Relaxed structures from a DFT study of randomly placed Cu atoms on Al sites in CuAl2 (I4/mcm); 6.2 per 100 lattice sites, or 9% of the Al sites

They can include metastable forms, forms that only their symmetry keeps from distorting, and reference structures, such as a clean host or a free molecule. Many lattices were held, and may come from another functional. Learned potentials proposed many of the starting structures, and made any amorphous part.

A periodic cell (127 Al and 83 Cu atoms), relaxed in PBEsol with the lattice free:
210
Lattice="-12.0033 -5.8812 4.6153 -6.0782 11.9127 -4.616 -3.0348 -9.1085 -11.977" pbc="T T T"
Cu -9.1 2.846 -15.391
Al -8.232 -1.039 -14.262
Cu -10.055 0.797 -14.186
Cu -9.095 -3.151 -13.102
Cu -12.139 -0.19 -13.067
Cu -9.07 2.892 -13.017
Al -4.016 -7.069 -11.984
Al -17.158 -4.049 -11.973
Al -8.19 -5.237 -11.938
Al -14.139 -5.145 -11.886
Al -11.158 -4.102 -11.933
Al -5.088 -4.035 -11.941
Al -13.067 -2.21 -11.879
Al -7.033 -2.159 -11.911
Al -19.066 -2.133 -11.947
Al -16.067 -1.055 -11.944
Al -10.06 -1.064 -11.933
Al -14.132 0.823 -11.869
Al -8.174 0.841 -11.868
Al -11.097 1.857 -11.936
Cu -9.011 -9.084 -10.842
Cu -18.095 -6.072 -10.809
Cu -12.073 -6.12 -10.816
Cu -6.042 -6.078 -10.772
Cu -15.145 -3.081 -10.753
Cu -9.091 -3.094 -10.743
Cu -12.073 -0.126 -10.691
Cu -6.085 -0.088 -10.698
Cu -9.116 2.901 -10.635
Al -10.001 -11.093 -9.683
Al -12.984 -9.979 -9.718
Al -11.023 -8.09 -9.728
Al -6.951 -10.045 -9.639
Al -5.063 -8.124 -9.574
Al -17.062 -8.033 -9.565
Al -14.118 -6.996 -9.618
Al -8.087 -7.031 -9.631
Al -10.026 -5.156 -9.612
Al -19.075 -3.992 -9.617
Cu -13.053 -4.045 -9.64
Al -6.993 -3.985 -9.589
Al -17.155 -2.104 -9.551
Al -5.038 -2.075 -9.613
Al -16.038 -5.118 -9.546
Al -3.993 -5.106 -9.55
Al -11.203 -2.234 -9.528
Al -14.134 -1.057 -9.539
Al -8.146 -1.013 -9.526
Al -16.031 0.866 -9.518
Al -7.055 1.949 -9.474
Al -13.001 1.954 -9.471
Al -10.085 0.906 -9.395
Al -11.154 3.859 -9.38
Al -8.146 4.958 -9.413
Cu -12.056 -12.014 -8.513
Cu -15.02 -9.059 -8.492
Cu -9 -9.061 -8.46
Cu -12.05 -6.07 -8.454
Cu -18.14 -6.004 -8.441
Cu -6.044 -6.036 -8.391
Cu -9.064 -3.071 -8.378
Cu -15.094 -3.047 -8.387
Cu -18.104 -0.034 -8.356
Cu -12.095 -0.136 -8.328
Cu -6.06 -0.077 -8.327
Cu -15.064 2.899 -8.314
Cu -9.066 2.923 -8.256
Cu -6.085 5.899 -8.203
Cu -15.959 -6.889 -7.363
Al -14.089 -11.064 -7.295
Al -11.069 -9.953 -7.305
Al -13 -8.074 -7.281
Al -9.989 -7.004 -7.284
Al -6.929 -8.104 -7.215
Al -3.984 -6.98 -7.2
Al -14.089 -5.066 -7.25
Al -8.087 -5.094 -7.19
Al -17.131 -3.974 -7.234
Al -11.139 -4.028 -7.228
Al -5.123 -3.934 -7.18
Al -13.049 -2.163 -7.151
Al -19.044 -2.06 -7.178
Al -3.947 -0.956 -7.169
Al -16.024 -0.948 -7.185
Al -17.134 2.018 -7.154
Al -2.068 -5.088 -7.15
Al -7.07 -2.037 -7.075
Al -10 -0.992 -7.15
Al -14.048 0.932 -7.115
Cu -11.161 1.99 -7.144
Al -5.112 1.992 -7.098
Al -8.056 0.913 -6.996
Al -7.054 3.847 -7.016
Cu -12.947 3.868 -7.048
Al -10.185 4.858 -6.967
Al -8.191 6.808 -7.017
Cu -12.013 -11.984 -6.129
Cu -15.035 -8.974 -6.124
Cu -8.995 -9.019 -6.077
Cu -12.011 -6.06 -6.077
Cu -6.016 -6.006 -6.008
Cu -9.104 -3.051 -6.01
Cu -15.127 -2.969 -6.017
Cu -3.047 -3.013 -5.967
Cu -12.048 -0.088 -5.973
Cu -18.077 -0.003 -5.969
Cu -5.967 -0.046 -5.954
Cu -15.072 2.933 -5.953
Cu -9.126 2.934 -5.897
Cu -12.085 6.019 -5.891
Cu -6.07 5.911 -5.845
Cu -9.095 8.917 -5.835
Al -14.077 -12.881 -4.966
Al -12.99 -9.917 -4.935
Al -11.041 -8.068 -4.887
Al -14.088 -6.903 -4.936
Al -9.969 -5.115 -4.851
Al -15.994 -5.02 -4.885
Cu -13.109 -4.041 -4.944
Al -7.985 -7.009 -4.765
Al -3.976 -5.051 -4.777
Al -7.023 -3.911 -4.809
Al -11.211 -2.211 -4.811
Al -17.132 -2.023 -4.771
Al -14.091 -0.939 -4.79
Cu -8.079 -0.925 -4.812
Al -9.961 0.866 -4.825
Al -3.94 0.948 -4.753
Al -16.011 0.952 -4.754
Al -12.936 2.045 -4.805
Cu -7.055 1.952 -4.788
Al -19.058 2.052 -4.777
Al -17.109 3.908 -4.758
Al -14.039 4.932 -4.841
Al -5.104 -2.05 -4.743
Al -5.217 3.804 -4.696
Cu -11.212 3.889 -4.695
Al -8.146 4.937 -4.693
Al -10.055 6.872 -4.686
Al -7.045 7.976 -4.636
Cu -15.041 -8.937 -3.733
Cu -12.025 -6.001 -3.711
Cu -9.089 -3.028 -3.659
Cu -15.077 -2.946 -3.654
Cu -5.997 -5.946 -3.633
Cu -3.017 -3.013 -3.59
Cu -11.995 -0.082 -3.618
Cu -5.967 0.003 -3.604
Cu -9.078 2.919 -3.558
Cu -15.073 2.989 -3.577
Cu -3.066 3.019 -3.545
Cu -6.088 5.924 -3.482
Cu -12.129 5.998 -3.525
Cu -9.089 8.901 -3.454
Al -12.984 -8.005 -2.538
Al -9.94 -6.947 -2.525
Al -8.053 -5.019 -2.461
Al -14.005 -4.913 -2.512
Al -11.12 -3.961 -2.477
Cu -7.06 -1.996 -2.498
Al -9.872 -0.955 -2.498
Al -2.004 0.995 -2.464
Al -11.118 1.997 -2.461
Al -5.171 -3.802 -2.442
Al -13.019 -2.063 -2.422
Al -0.97 -2.057 -2.379
Al -3.921 -0.919 -2.414
Al -15.889 -0.755 -2.437
Al -7.955 0.961 -2.439
Cu -13.93 1.062 -2.444
Al -5.099 2.029 -2.364
Al -17.13 2.079 -2.399
Al -13.026 3.909 -2.399
Al -10.098 4.945 -2.442
Al -16.037 5.045 -2.391
Al -7.05 3.868 -2.317
Al -3.988 5.057 -2.326
Al -14.135 6.938 -2.333
Al -8.154 6.864 -2.286
Al -11.147 8.01 -2.306
Cu -11.985 -5.993 -1.333
Cu -9.075 -3.009 -1.286
Cu -15.115 -2.869 -1.294
Cu -11.957 -0.047 -1.256
Cu -5.937 -0.021 -1.232
Cu -15.096 3.027 -1.207
Cu -9.114 2.982 -1.197
Cu -3.043 2.999 -1.169
Cu -12.068 5.963 -1.153
Al -14.044 -6.844 -0.164
Cu -13.068 -3.945 -0.2
Al -7.981 -0.972 -0.18
Al -9.928 -5.058 -0.115
Al -6.989 -3.868 -0.126
Al -11.17 -2.132 -0.089
Al -14.086 -0.857 -0.115
Al -13.032 2.026 -0.121
Cu -7.002 2.047 -0.115
Al -5.035 -2.029 -0.044
Al -9.928 0.925 -0.047
Al -3.921 0.927 -0.008
Al -16.033 1.002 -0.029
Al -17.145 3.989 0.024
Al -1.997 -0.993 0.076
Cu -11.991 -5.935 1.037
Cu -9.03 -2.947 1.084
Cu -12.028 0.045 1.108
Al -11.087 -3.872 2.235
Al -13.002 -1.974 2.261
Cu -12.007 -5.898 3.428

A periodic cell (127 Al and 83 Cu atoms), relaxed in PBEsol with the lattice free:
210
Lattice="-2.8999 -2.8684 -11.6836 -3.057 -15.046 2.5561 -15.0833 2.9544 2.4626" pbc="T T T"
Cu -5.909 -5.888 -10.458
Cu -8.923 -2.97 -10.456
Cu -2.934 -2.905 -10.513
Al -5.026 -1.979 -9.363
Al -4.97 -7.947 -9.287
Al -9.78 -5.09 -9.28
Al -3.86 -4.964 -9.311
Al -6.891 -3.918 -9.282
Cu -11.006 -1.914 -9.324
Al -14.031 -0.814 -9.257
Al -5.053 -13.969 -9.185
Al -9.909 -11.021 -9.16
Al -6.913 -9.826 -9.193
Al -11.08 -8.046 -9.223
Cu -7.961 -6.893 -9.219
Al -12.781 -3.764 -9.212
Al -6.947 -15.856 -9.106
Al -7.965 -12.939 -9.089
Cu -2.958 -2.898 -8.151
Cu -5.87 -5.921 -8.093
Cu -8.949 -2.976 -8.116
Cu -9.044 -14.976 -7.957
Cu -11.976 -11.973 -7.959
Cu -5.933 -11.89 -8.03
Cu -9.014 -8.958 -8.033
Cu -14.997 -8.852 -7.959
Cu -17.965 -5.929 -7.981
Cu -11.934 -5.928 -8.044
Cu -14.959 -2.895 -8.041
Al -6.968 -7.925 -6.958
Al -9.977 -0.936 -7.014
Al -8.028 -11.024 -6.866
Al -14.038 -10.917 -6.88
Al -11.103 -9.875 -6.856
Al -5.014 -9.835 -6.905
Al -9.891 -6.891 -6.883
Al -3.839 -6.886 -6.858
Al -14.013 -4.989 -6.866
Al -7.968 -5.025 -6.947
Al -10.99 -3.87 -6.935
Al -5.007 -3.884 -6.903
Al -6.928 -2.004 -6.942
Al -12.895 -1.945 -6.918
Al -11.115 -15.955 -6.754
Al -5.142 -15.816 -6.803
Cu -6.957 -13.99 -6.822
Al -9.944 -12.918 -6.777
Cu -17.085 -9.899 -6.768
Al -18.884 -8.062 -6.768
Al -17.018 -3.89 -6.82
Al -15.949 -0.86 -6.843
Al -19.044 -14.017 -6.7
Al -13.002 -14.009 -6.748
Al -16.007 -12.804 -6.711
Al -12.987 -7.939 -6.745
Al -15.909 -6.871 -6.731
Cu -8.957 -2.967 -5.753
Cu -2.972 -2.967 -5.795
Cu -5.967 -11.909 -5.691
Cu -8.987 -8.96 -5.685
Cu -11.947 -5.907 -5.692
Cu -5.933 -5.934 -5.729
Cu -14.966 -2.927 -5.69
Cu -11.998 0.112 -5.738
Cu -9.063 -15.01 -5.614
Cu -12.045 -11.944 -5.612
Cu -15.004 -8.945 -5.613
Cu -18.016 -5.949 -5.63
Cu -15.063 -14.909 -5.542
Cu -18.122 -11.977 -5.547
Al -8.029 -12.962 -4.577
Al -5.004 -8.032 -4.578
Al -11.03 -1.992 -4.6
Al -11.138 -14.061 -4.45
Al -5.121 -14.013 -4.549
Al -3.897 -11.061 -4.536
Al -16.081 -10.96 -4.488
Al -9.963 -11.025 -4.477
Al -6.941 -9.894 -4.492
Al -17.064 -8.052 -4.494
Al -11.068 -7.995 -4.525
Al -7.985 -6.897 -4.513
Cu -14.125 -6.822 -4.453
Al -3.79 -5.094 -4.542
Al -9.877 -5.013 -4.52
Al -12.934 -3.907 -4.507
Al -17.048 -2.032 -4.488
Al -5.039 -1.991 -4.515
Al -8.001 -0.964 -4.515
Al -14.046 -0.861 -4.501
Al -15.986 0.984 -4.529
Al -7.011 -15.924 -4.417
Al -17.11 -13.996 -4.364
Al -14.14 -12.865 -4.394
Al -18.989 -9.911 -4.387
Al -12.998 -9.89 -4.426
Al -15.963 -5.004 -4.408
Al -6.956 -3.928 -4.45
Cu -2.99 -2.989 -3.451
Cu -2.993 -8.998 -3.396
Cu -5.905 -6.015 -3.386
Cu -9.032 -2.956 -3.389
Cu -11.963 0.025 -3.388
Cu -9.078 -14.976 -3.259
Cu -12.051 -11.982 -3.261
Cu -6.021 -11.984 -3.334
Cu -15.077 -9.004 -3.268
Cu -9.03 -8.943 -3.334
Cu -18.033 -6.026 -3.275
Cu -11.958 -5.957 -3.345
Cu -14.988 -2.937 -3.343
Cu -18.093 -11.993 -3.195
Cu -2.001 -5.134 -2.415
Cu -8.005 -5.039 -2.294
Al -5.08 -3.916 -2.258
Cu -6.878 -2.106 -2.273
Al -0.953 -2.063 -2.342
Cu -14.135 0.903 -2.287
Al -8.093 -11.037 -2.177
Al -5.047 -9.949 -2.184
Al -13.038 -7.968 -2.228
Al -6.955 -8.033 -2.179
Al -3.82 -6.884 -2.225
Al -14.066 -5.055 -2.219
Al -11.049 -3.93 -2.191
Al -12.943 -1.999 -2.199
Cu -3.99 -0.959 -2.226
Al -9.922 -0.931 -2.196
Al -5.154 -15.971 -2.092
Al -7.029 -14.049 -2.131
Al -10 -12.922 -2.079
Al -3.981 -12.941 -2.12
Al -14.177 -11.069 -2.068
Al -11.127 -9.883 -2.126
Al -15.983 -6.936 -2.123
Al -9.873 -6.831 -2.133
Cu -17.072 -3.919 -2.129
Al -15.967 -0.946 -2.085
Al -12.978 -14.066 -2.033
Al -17.063 -10.036 -1.963
Al -16.11 -12.956 -1.86
Cu -2.995 -3.084 -1.133
Cu -9.005 -3.035 -1.058
Cu -6.057 0.038 -1.127
Cu -6.058 -12.013 -0.978
Cu -9.043 -8.997 -0.982
Cu -2.965 -9.015 -1.043
Cu -12.029 -5.998 -0.987
Cu -5.976 -6.034 -1.05
Cu -14.945 -3.015 -1.008
Cu -11.99 0.02 -1.047
Cu -9.053 -14.978 -0.901
Cu -12.095 -11.966 -0.907
Cu -15.028 -8.988 -0.917
Cu -18.203 -12.017 -0.842
Al -5.073 -2.072 -0.066
Al -0.987 -4.014 -0.036
Al -8.024 -1.01 0.049
Al -2.103 -1.001 -0.016
Al -5.071 -8.092 0.095
Al -2.045 -6.926 0.084
Al -16.054 -4.983 0.107
Al -6.973 -4.008 0.063
Al -11.053 -2.052 0.124
Al -14.078 -0.953 0.138
Al -9.928 0.94 0.12
Al -5.225 -14.178 0.187
Al -8.13 -12.968 0.237
Al -10.034 -11.051 0.232
Al -3.974 -11.093 0.176
Al -6.997 -9.983 0.227
Al -17.117 -8.103 0.231
Al -8.097 -6.964 0.175
Al -14.111 -6.936 0.22
Al -9.98 -5.075 0.173
Al -4.014 -5.036 0.16
Al -12.961 -3.96 0.208
Al -11.122 -14.048 0.261
Al -14.2 -12.916 0.311
Cu -16.057 -11.147 0.3
Al -13.003 -9.907 0.289
Al -11.062 -8.019 0.258
Cu -3.039 -9.001 1.307
Cu -6.061 -6.067 1.306
Cu -15.035 -3.052 1.345
Cu -9.021 -3.021 1.296
Cu -12.023 -0.014 1.298
Cu -6.062 -12.068 1.373
Cu -12.095 -12.021 1.449
Cu -15.086 -9.008 1.426
Cu -9.059 -9.044 1.382
Cu -12.063 -6.023 1.378
Cu -18.204 -12.085 1.477
Al -14.143 0.885 2.43
Al -7.054 -14.157 2.544
Al -16.152 -13.03 2.54
Al -8.175 -11.158 2.53
Al -17.141 -10.077 2.535
Al -14.135 -5.11 2.549
Al -11.086 -3.999 2.517
Al -12.997 -2.085 2.502
Al -14.241 -11.115 2.562
Al -11.162 -9.94 2.581
Cu -10.007 -6.978 2.614
Al -10.112 -13.058 2.725
Al -13.098 -8.028 2.669
Al -16.022 -7.008 2.664
Cu -18.187 -12.072 3.829
Cu -12.184 -11.983 3.794
Cu -15.175 -9.104 3.787

A periodic cell (127 Al and 83 Cu atoms), relaxed in PBEsol with the lattice free:
210
Lattice="11.9845 -6.0133 0.0786 -2.9025 -8.9898 11.8416 -3.0497 -8.9697 -11.8627" pbc="T T T"
Cu -3.004 -8.941 -10.683
Al 6.933 -14.035 -9.465
Al 3.917 -12.939 -9.464
Al 2.013 -11.034 -9.481
Al -0.98 -9.912 -9.487
Cu 2.988 -15.005 -8.276
Cu -0.036 -11.96 -8.292
Cu 5.966 -11.982 -8.258
Cu -3.009 -8.967 -8.309
Cu 2.962 -8.992 -8.269
Al -0.963 -14.016 -7.121
Al 5.025 -14.034 -7.079
Al 2.019 -12.957 -7.095
Al -2.126 -11.066 -7.109
Al 3.909 -11.045 -7.08
Al 0.921 -9.911 -7.076
Al -0.962 -8.013 -7.087
Al 6.942 -15.929 -7.037
Al 7.998 -12.938 -7.047
Al 6.905 -9.952 -7.042
Cu 6.025 -17.946 -5.863
Cu 3.005 -15.014 -5.902
Cu -0.011 -11.964 -5.926
Cu 5.943 -12.004 -5.867
Cu -2.998 -8.957 -5.942
Cu 2.979 -9.016 -5.883
Cu -0.088 -5.958 -5.908
Al -2.031 -12.908 -4.769
Al 7.026 -19.969 -4.722
Al 2.177 -17.118 -4.71
Al 8.096 -17.013 -4.699
Al -0.898 -15.906 -4.746
Al 1.009 -13.978 -4.659
Al 3.879 -12.967 -4.686
Al 2.011 -11.024 -4.714
Al 5.011 -9.958 -4.668
Al -0.907 -9.861 -4.707
Al 6.917 -8.054 -4.658
Cu 0.93 -7.995 -4.694
Al 3.858 -6.989 -4.651
Al -2.136 -6.886 -4.733
Al -1.012 -3.908 -4.717
Al 5.04 -15.998 -4.617
Al 6.945 -13.997 -4.615
Al 7.903 -11.006 -4.554
Cu -2.936 -14.926 -3.56
Cu -0.005 -11.938 -3.555
Cu -2.985 -8.939 -3.571
Cu 6.114 -17.98 -3.505
Cu 3.022 -15.031 -3.529
Cu 5.848 -11.978 -3.483
Cu 2.99 -9.029 -3.514
Cu 8.959 -8.986 -3.461
Cu -0.124 -5.934 -3.538
Al 5.108 -20.009 -2.42
Al 2.191 -18.883 -2.391
Cu 4.023 -17.107 -2.358
Al -2.007 -16.994 -2.377
Al 1.014 -15.94 -2.366
Cu -5.037 -15.844 -2.365
Al -0.856 -13.976 -2.384
Cu 2.002 -13.009 -2.369
Al -3.742 -12.797 -2.402
Cu -1.93 -10.872 -2.361
Al -0.909 -8.022 -2.411
Cu 1.889 -7.025 -2.41
Al 7.009 -15.927 -2.317
Al 5.023 -14.056 -2.328
Cu 7.899 -12.931 -2.345
Al 3.763 -11.132 -2.281
Al 9.74 -11.116 -2.274
Al 1.007 -9.956 -2.292
Al 5.122 -8.162 -2.329
Al 8.019 -6.975 -2.288
Al 3.785 -5.195 -2.324
Al 0.876 -3.932 -2.343
Cu 6.964 -10.034 -2.248
Al 10.964 -8.003 -2.21
Cu 3.052 -20.971 -1.158
Cu 0.057 -17.99 -1.192
Cu 6.11 -18.009 -1.158
Cu 3.039 -15.021 -1.173
Cu -2.895 -14.921 -1.216
Cu 0.041 -11.963 -1.188
Cu 3.05 -8.969 -1.161
Cu -0.085 -5.961 -1.178
Cu 2.975 -3.013 -1.168
Cu 9.02 -14.91 -1.131
Cu 5.885 -12.012 -1.132
Cu 8.969 -9.003 -1.093
Cu 5.977 -6.027 -1.137
Al -3.926 -16.948 -0.119
Al 5.061 -15.985 -0.052
Al 1.036 -13.965 -0.068
Al -0.918 -9.932 -0.058
Al 1.012 -8.001 -0.057
Al 5.12 -21.927 0.002
Al 1.009 -20.026 -0.001
Al 7.029 -20.04 -0.017
Al -2.026 -18.894 -0.012
Al 4.038 -18.922 -0.021
Al 2.118 -17.045 -0.013
Al 8.116 -16.991 0.034
Al -0.87 -15.907 -0.013
Al 6.97 -14.003 -0.014
Al -1.991 -12.893 -0.025
Al 3.843 -12.91 0.028
Cu 2.093 -11.048 0.008
Al 5.05 -9.976 0.018
Al -2.107 -6.874 0.015
Al 3.944 -6.941 0.029
Al 2.008 -5.059 -0.01
Al 8.107 -5.117 0.039
Al 5.038 -3.969 0.001
Al -0.997 -3.934 -0.001
Al 0.931 -2.026 0.015
Al 7.915 -11.002 0.06
Al 6.973 -8.089 0.072
Cu 9.917 -6.944 0.113
Cu 3.065 -20.971 1.204
Cu 0.054 -17.971 1.183
Cu 6.059 -17.983 1.216
Cu -2.932 -14.966 1.161
Cu 3.03 -15 1.205
Cu 0.018 -11.991 1.179
Cu 5.961 -12.03 1.242
Cu 3.059 -8.977 1.201
Cu -0.005 -5.991 1.192
Cu 6.018 -6.016 1.224
Cu 2.994 -3.01 1.2
Cu 9.021 -14.963 1.252
Cu 8.983 -9.041 1.272
Al -4.967 -15.914 2.336
Al -3.893 -12.923 2.336
Al 1.041 -9.99 2.288
Al -0.875 -8.069 2.349
Al 5.11 -20.026 2.395
Al 2.106 -18.926 2.374
Al -1.982 -17.003 2.37
Al 4.006 -17.026 2.395
Al 0.99 -15.937 2.386
Al 6.989 -15.934 2.418
Al 5.065 -14.065 2.4
Al -0.898 -14.028 2.364
Al 2.051 -12.944 2.367
Al 8.06 -12.881 2.427
Al -2 -11.002 2.363
Al 3.962 -11.048 2.394
Al 5.169 -8.14 2.388
Al 11.021 -8.016 2.374
Al 2.076 -6.961 2.374
Al 8.096 -6.981 2.387
Al 3.972 -5.059 2.39
Al 0.92 -3.938 2.412
Cu 6.982 -9.984 2.492
Al 9.999 -10.986 2.558
Cu -2.945 -14.96 3.548
Cu 6.044 -17.983 3.605
Cu 3.018 -14.985 3.59
Cu 9.036 -14.956 3.626
Cu 0.031 -11.992 3.564
Cu 6.004 -12.032 3.613
Cu 3.058 -8.998 3.572
Cu 9.054 -8.955 3.639
Cu 0.058 -6.033 3.564
Al 2.07 -11.031 4.747
Al -0.906 -9.938 4.748
Cu -0.865 -3.95 4.734
Al 6.984 -20.023 4.806
Al 2.095 -17.04 4.776
Al 8.085 -17.021 4.805
Al -0.964 -15.987 4.841
Al 5.079 -15.941 4.793
Al 0.953 -14.073 4.78
Al 6.986 -14.038 4.815
Al -2.014 -12.927 4.754
Al 3.97 -12.946 4.801
Al 8.027 -10.951 4.823
Al 5.126 -9.977 4.77
Al 1.005 -8.076 4.76
Al 7.016 -8.091 4.795
Al 4.002 -6.963 4.777
Al -2.008 -6.871 4.761
Cu 0.036 -12.005 5.947
Cu 3.076 -9.013 5.947
Cu 0.089 -6.023 5.931
Cu 6.034 -17.991 5.994
Cu 3.022 -15.006 5.975
Cu 9.047 -14.969 6
Cu 6.045 -12.007 5.991
Al -1.998 -11.013 7.126
Al 0.987 -9.926 7.14
Al 7.007 -15.952 7.191
Al -0.951 -14.088 7.154
Al 5.085 -14.062 7.17
Al 2.086 -12.961 7.161
Al 8.133 -12.899 7.191
Al 4.026 -11.066 7.165
Cu 7.046 -9.935 7.249
Al -0.924 -7.977 7.208
Cu 3.026 -15.008 8.349
Cu 0.045 -12.018 8.314
Cu 6.061 -12.036 8.346
Cu 3.096 -9.005 8.306
Cu 9.037 -14.986 8.378
Al 4.023 -12.957 9.54
Al 2.118 -11.056 9.482
Al -0.889 -9.927 9.478
Al 7.039 -14.061 9.569
Cu 9.073 -14.995 10.739
